Relaxed structures: Pnma PbBi2S4(001) on I-42d CuInSe2(110)

2 cells of PbBi2S4(001) on 2 of CuInSe2(110), with [010] along [1-10]; the film is strained by +0.2% and −1.2% in the plane and +0.4% along its normal. The learned potential PET-MAD placed the film on the substrate, for up to three pairs of terminations. DFT then relaxed up to 6 Å on each side of the interface, with the rest of the substrate held and the rest of the film rigid, and the same atoms of each slab alone.

The interface (32 Bi, 22 Cu, 22 In, 16 Pb, 64 S and 44 Se atoms), relaxed in r2SCAN+rVV10:
200
Lattice="4.7131 6.689 0 -9.4933 6.689 0 0 0 64" pbc="T T F"
Se -6.941 7.616 6.51
Se 0.162 7.616 6.51
Se -2.388 4.078 6.677
Se -4.778 10.767 6.677
In -9.012 6.515 7.381
In -1.908 6.515 7.381
Cu -6.826 9.763 7.398
Cu 0.277 9.763 7.398
Cu -6.184 6.815 8.619
Cu 0.919 6.815 8.619
Se -5.91 4.343 8.722
Se 1.193 4.343 8.722
In -1.187 3.265 8.823
In -3.577 9.954 8.823
Se -3.761 7.378 8.954
Se 3.342 7.378 8.954
Se -7.209 7.451 10.722
Se -0.106 7.451 10.722
In -4.744 3.377 10.846
In 2.359 3.377 10.846
Cu -2.399 6.683 10.829
Cu 4.705 6.683 10.829
Se -2.302 4.273 10.98
Se -4.692 10.962 10.98
Se -1.115 0.937 12.771
Se -3.506 7.626 12.771
Cu -1.195 3.345 12.894
In -5.942 6.689 12.894
In 1.161 6.689 12.894
Cu -3.585 10.034 12.894
Se 1.099 4.08 13.018
Se -1.291 10.769 13.018
Se -2.453 4.08 14.816
Se -4.843 10.769 14.816
In 0 0 14.94
Cu -4.747 3.344 14.94
Cu 2.357 3.344 14.94
In -2.39 6.689 14.94
Se -7.057 7.626 15.063
Se 0.046 7.626 15.063
Se -5.862 4.282 16.862
Se 1.241 4.282 16.862
In -1.195 3.345 16.985
Cu -5.942 6.689 16.985
Cu 1.161 6.689 16.985
In -3.585 10.034 16.985
Se -3.648 7.424 17.109
Se 3.455 7.424 17.109
Se -7.199 7.424 18.907
Se -0.096 7.424 18.907
Cu 0 0 19.031
In -4.747 3.344 19.031
In 2.357 3.344 19.031
Cu -2.39 6.689 19.031
Se -2.31 4.282 19.155
Se -4.701 10.971 19.155
Se -1.115 0.937 20.953
Se -3.506 7.626 20.953
Cu -1.195 3.345 21.077
In -5.942 6.689 21.077
In 1.161 6.689 21.077
Cu -3.585 10.034 21.077
Se 1.099 4.08 21.2
Se -1.291 10.769 21.2
Se -2.397 4.054 23.03
Cu 0.055 9.954 23.016
Se -4.873 10.796 22.982
In -2.358 6.665 23.091
Cu 2.317 3.419 23.179
In 4.643 6.716 23.18
Se -7.121 7.686 23.183
Se 0.073 7.582 23.285
Se -5.816 4.276 24.862
Cu -5.846 6.665 24.951
Se 1.219 4.362 25.12
In -3.524 10.035 25.078
Se -3.615 7.432 25.224
In -1.19 3.357 25.255
Cu 1.032 6.772 25.379
Se 3.353 7.439 25.385
Se -7.287 7.362 26.724
In -6.902 9.928 27.011
In -0.012 9.986 26.982
Cu 4.637 6.589 27.24
Cu -2.513 6.72 27.291
Se -4.54 10.878 27.293
Se -2.337 4.27 27.416
Se -0.189 7.436 27.386
S -4.043 7.395 28.904
S -1.276 10.829 28.99
Bi -6.595 6.637 29.229
S -0.109 0.29 29.508
S 2.225 3.577 29.479
Pb -0.829 8.148 30.221
Pb -3.388 5.031 30.353
Bi 0.185 2.576 30.936
Bi -4.951 9.277 30.973
S -2.841 2.07 31.055
S -0.43 5.506 31.057
Bi 2.516 6.104 31.092
S -3.143 7.669 32.301
S -7.031 8.213 32.311
S -5.204 4.162 32.461
S -4.926 11.429 32.635
S -0.442 3.17 33.736
Bi -3.231 2.629 33.823
Bi -0.697 5.811 33.832
S 1.901 6.521 33.78
Bi -5.072 6.444 34.019
Bi -2.716 9.861 34.083
Pb -9.246 6.965 34.678
Pb -6.89 10.309 34.678
S -3.217 5.199 35.381
S -0.86 8.544 35.381
S -7.046 5.399 35.568
S -4.69 8.744 35.568
S -2.302 2.054 36.624
S 0.055 5.398 36.624
S -7.964 8.546 36.809
S -5.607 11.89 36.809
Pb -4.5 3.619 37.511
Pb -2.143 6.963 37.511
Bi -0.333 3.151 38.157
Bi 2.024 6.495 38.157
Bi -7.858 5.971 38.309
Bi -5.501 9.316 38.309
S -5.197 6.593 38.42
S -2.841 9.937 38.42
S -2.519 4.689 39.565
S -0.163 8.033 39.565
S -0.593 0.865 39.917
S 1.764 4.21 39.917
S -7.408 5.651 41.063
S -5.051 8.996 41.063
Bi -4.747 6.275 41.174
Bi -2.39 9.62 41.174
Bi -2.779 2.408 41.328
Bi -0.422 5.753 41.328
Pb -8.108 8.622 41.974
Pb -5.751 11.967 41.974
S -4.642 3.699 42.677
S -2.285 7.043 42.677
S -0.811 3.503 42.858
S 1.545 6.848 42.858
S -5.559 6.846 43.916
S -3.202 10.19 43.916
S 0.105 0.352 44.1
S 2.462 3.697 44.1
Pb -3.362 5.275 44.805
Pb -1.006 8.62 44.805
Bi -7.528 5.747 45.449
Bi -5.171 9.092 45.449
Bi 0 2.931 45.602
Bi 2.357 6.276 45.602
S -2.661 2.307 45.714
S -0.305 5.651 45.714
S -5.337 4.215 46.861
S -2.981 7.559 46.861
S -7.268 8.033 47.212
S -4.911 11.377 47.212
S -0.449 3.248 48.358
S 1.907 6.593 48.358
Bi -3.112 2.625 48.468
Bi -0.755 5.969 48.468
Bi -5.079 6.493 48.623
Bi -2.722 9.838 48.623
Pb -9.246 6.965 49.266
Pb -6.89 10.309 49.266
S -3.217 5.199 49.969
S -0.86 8.544 49.969
S -7.046 5.399 50.156
S -4.69 8.744 50.156
S -2.302 2.054 51.213
S 0.055 5.398 51.213
S -7.964 8.546 51.397
S -5.607 11.89 51.397
Pb -4.5 3.619 52.099
Pb -2.143 6.963 52.099
Bi -0.319 3.16 52.659
Bi 2.038 6.504 52.659
S -5.17 6.581 52.977
S -2.813 9.926 52.977
Bi -7.785 5.925 53.053
Bi -5.429 9.269 53.053
S -2.536 4.721 54.13
S -0.18 8.065 54.13
S -0.517 0.795 54.474
S 1.84 4.139 54.474
S -7.346 5.611 55.727
Bi -4.461 6.074 55.698
S -4.99 8.956 55.727
Bi -2.104 9.418 55.698
Bi -2.772 2.386 56.07
Bi -0.416 5.731 56.07
Pb 1.351 1.976 56.239
Pb 3.707 5.321 56.239
S -4.674 3.724 57.218
S -2.317 7.068 57.218
S -0.715 3.436 57.475
S 1.641 6.781 57.475

The strained slab of Pnma PbBi2S4(001) alone (32 Bi, 16 Pb and 64 S atoms), relaxed in r2SCAN+rVV10:
112
Lattice="4.7131 6.689 0 -9.4933 6.689 0 0 0 43.2" pbc="T T F"
S -5.466 6.758 7.533
S -3.118 10.109 7.526
S 0.054 0.375 7.787
S 2.405 3.708 7.788
Pb -3.415 5.315 8.752
Pb -1.004 8.62 8.758
Bi -7.541 5.703 8.921
Bi -5.166 9.07 8.922
S -2.647 2.227 9.264
Bi 0.303 2.694 9.285
S -0.249 5.632 9.264
Bi 2.592 6.085 9.328
S -5.277 4.128 10.527
S -2.923 7.466 10.528
S -7.304 8.052 10.861
S -4.925 11.38 10.876
Bi -3.065 2.57 11.974
S -0.443 3.22 12.017
Bi -0.709 5.914 11.974
S 1.93 6.554 12.037
Bi -5.077 6.485 12.334
Bi -2.731 9.837 12.331
Pb -9.258 6.944 12.891
Pb -6.902 10.289 12.891
S -3.229 5.179 13.595
S -0.872 8.524 13.595
S -7.058 5.379 13.781
S -4.702 8.723 13.781
S -2.314 2.034 14.838
S 0.043 5.378 14.838
S -7.976 8.526 15.023
S -5.62 11.87 15.023
Pb -4.512 3.598 15.725
Pb -2.155 6.943 15.725
Bi -0.345 3.131 16.371
Bi 2.012 6.475 16.371
Bi -7.87 5.951 16.523
Bi -5.513 9.296 16.523
S -5.209 6.572 16.633
S -2.853 9.917 16.633
S -2.532 4.669 17.778
S -0.175 8.013 17.778
S -0.605 0.845 18.131
S 1.752 4.189 18.131
S -7.42 5.631 19.276
S -5.063 8.976 19.276
Bi -4.759 6.255 19.387
Bi -2.402 9.599 19.387
Bi -2.791 2.388 19.542
Bi -0.434 5.733 19.542
Pb -8.12 8.602 20.187
Pb -5.763 11.947 20.187
S -4.654 3.679 20.891
S -2.297 7.023 20.891
S -0.823 3.483 21.072
S 1.533 6.828 21.072
S -5.571 6.825 22.129
S -3.215 10.17 22.129
S 0.093 0.332 22.314
S 2.45 3.677 22.314
Pb -3.374 5.255 23.018
Pb -1.018 8.599 23.018
Bi -7.54 5.727 23.663
Bi -5.184 9.071 23.663
Bi -0.012 2.911 23.816
Bi 2.345 6.256 23.816
S -2.674 2.287 23.928
S -0.317 5.631 23.928
S -5.349 4.194 25.074
S -2.993 7.539 25.074
S -7.28 8.012 25.426
S -4.924 11.357 25.426
S -0.462 3.228 26.571
S 1.895 6.572 26.571
Bi -3.124 2.605 26.682
Bi -0.767 5.949 26.682
Bi -5.091 6.473 26.836
Bi -2.734 9.818 26.836
Pb -9.258 6.944 27.48
Pb -6.902 10.289 27.48
S -3.229 5.179 28.183
S -0.872 8.524 28.183
S -7.058 5.379 28.369
S -4.702 8.723 28.369
S -2.314 2.034 29.426
S 0.043 5.378 29.426
S -7.976 8.526 29.611
S -5.62 11.87 29.611
Pb -4.512 3.598 30.313
Pb -2.155 6.943 30.313
Bi -0.331 3.139 30.872
Bi 2.026 6.484 30.872
S -5.182 6.561 31.191
S -2.825 9.905 31.191
Bi -7.797 5.904 31.266
Bi -5.441 9.249 31.266
S -2.549 4.7 32.344
S -0.192 8.045 32.344
S -0.529 0.775 32.688
S 1.828 4.119 32.688
S -7.358 5.591 33.941
Bi -4.473 6.053 33.912
S -5.002 8.936 33.941
Bi -2.116 9.398 33.912
Bi -2.784 2.366 34.283
Bi -0.428 5.71 34.283
Pb 1.339 1.956 34.452
Pb 3.695 5.301 34.452
S -4.686 3.704 35.432
S -2.329 7.048 35.432
S -0.728 3.416 35.689
S 1.629 6.76 35.689
